Relaxed structures: I-4 ZnAl2Te4(100) on F-43m ZnTe(100)

1 cell of ZnAl2Te4(100) on 4 of ZnTe(100), with [010] along [001]; the film is strained by +2.8% and +1.3% in the plane and −2.0% along its normal. The learned potential PET-MAD placed the film on the substrate, for up to three pairs of terminations. DFT then relaxed up to 6 Å on each side of the interface, with the rest of the substrate held and the rest of the film rigid, and the same atoms of each slab alone.

The strained slab of I-4 ZnAl2Te4(100) alone (12 Al, 24 Te and 6 Zn atoms), relaxed in r2SCAN+rVV10:
42
Lattice="4.303 4.303 0 -8.606 8.606 0 0 0 32" pbc="T T F"
Te -4.317 10.687 6.948
Te 0.035 2.202 7.05
Al -6.368 10.733 8.434
Zn -2.809 10.867 8.942
Al -1.497 2.06 9.022
Te -2.195 4.391 9.965
Te -2.142 8.51 9.995
Te 2.213 4.186 10.218
Te -6.511 8.727 10.232
Zn -0.04 4.333 11.593
Al -4.274 8.578 11.575
Al -0.018 8.603 11.576
Te 0.003 2.041 12.978
Te -4.306 10.84 12.964
Te -4.189 6.447 13.119
Te -0.08 6.467 13.14
Al -2.137 2.14 14.523
Zn -6.451 6.459 14.524
Al -6.449 10.751 14.517
Te -2.155 4.386 15.909
Te -2.148 8.495 15.922
Te 2.266 4.295 16.064
Te -6.535 8.618 16.084
Al -4.298 4.297 17.461
Zn 0.004 4.308 17.468
Al -4.288 8.594 17.468
Te 0.003 2.041 18.866
Te -4.306 10.84 18.853
Te -4.189 6.447 19.008
Te -0.08 6.467 19.028
Al -2.123 2.129 20.411
Al 2.156 2.167 20.404
Zn -6.475 6.484 20.401
Te -2.26 4.367 21.762
Te -2.04 8.527 21.764
Te 2.249 4.297 21.986
Te -6.548 8.643 22.021
Zn -0.087 4.971 23.042
Al -4.226 7.951 22.965
Al 0.024 8.527 23.542
Te -4.345 6.417 24.946
Te 0.044 6.48 25.043

The interface (12 Al, 48 Te and 30 Zn atoms), relaxed in r2SCAN+rVV10:
90
Lattice="4.303 4.303 0 -8.606 8.606 0 0 0 50.4" pbc="T T F"
Zn -0.003 0.005 7.159
Te 0.002 2.439 7.206
Zn -4.306 4.308 7.159
Te 0.004 6.177 7.202
Te -4.301 6.742 7.206
Te -4.299 10.48 7.202
Zn -2.15 2.154 8.797
Zn -6.453 6.457 8.797
Zn -2.148 6.455 8.795
Zn -6.451 10.758 8.795
Te -2.165 4.304 10.333
Te 2.165 4.303 10.333
Te -6.468 8.607 10.333
Te -2.138 8.606 10.333
Zn 0 0 11.858
Zn -4.303 4.303 11.858
Zn 0 4.303 11.858
Zn -4.303 8.606 11.858
Te 0 2.151 13.379
Te -4.303 6.455 13.379
Te 0 6.455 13.379
Te -4.303 10.758 13.379
Zn -2.151 2.151 14.9
Zn 2.151 2.151 14.9
Zn -6.455 6.455 14.9
Zn -2.152 6.455 14.9
Te -2.151 4.303 16.422
Te 2.151 4.303 16.422
Te -6.455 8.606 16.422
Te -2.151 8.606 16.422
Zn 0 0 17.943
Zn -4.303 4.303 17.943
Zn 0 4.303 17.943
Zn -4.303 8.606 17.943
Te -0.032 2.159 19.458
Te 0.024 6.448 19.458
Te -4.27 6.468 19.468
Te -4.33 10.741 19.467
Zn 2.089 2.158 20.999
Zn -2.089 6.447 21.01
Zn -6.45 6.45 20.951
Zn 2.143 6.453 21.043
Zn -4.298 8.609 22.55
Te -2.341 4.326 22.57
Te 2.344 4.279 22.553
Te -6.734 8.571 22.563
Te -1.861 8.634 22.577
Zn 0.005 4.196 23.519
Te 0.028 1.986 25.205
Te 0.06 6.582 25.227
Al -2.068 2.165 26.667
Zn 1.598 2.305 27.155
Al -1.525 6.368 27.182
Te -2.177 8.716 28.132
Te -6.402 8.526 28.175
Te -2.091 4.212 28.424
Te 2.138 4.458 28.446
Al -8.521 8.6 29.769
Al -4.284 8.621 29.762
Zn -0.052 8.651 29.784
Te 0.023 2.254 31.157
Te 0.029 6.364 31.17
Te -4.357 6.487 31.332
Te -4.162 10.77 31.312
Al -2.12 2.165 32.709
Al -2.111 6.463 32.716
Zn -6.424 10.782 32.716
Te -6.425 8.515 34.115
Te -2.129 8.709 34.101
Te -2.011 4.315 34.256
Te 2.098 4.335 34.276
Zn -4.273 4.328 35.66
Al -8.565 8.614 35.66
Al -4.271 8.62 35.653
Te 0.023 2.254 37.045
Te 0.029 6.364 37.059
Te -4.357 6.487 37.221
Te -4.162 10.77 37.2
Al -2.121 2.187 38.596
Zn 2.157 2.201 38.593
Al -2.097 6.452 38.603
Te -6.316 8.547 39.956
Te -2.234 8.69 39.954
Te -2.028 4.317 40.178
Te 2.084 4.36 40.213
Zn -4.363 4.991 41.234
Al -4.2 12.274 41.157
Al -4.252 8.546 41.734
Te -4.319 10.74 43.138
Te -4.232 6.5 43.236
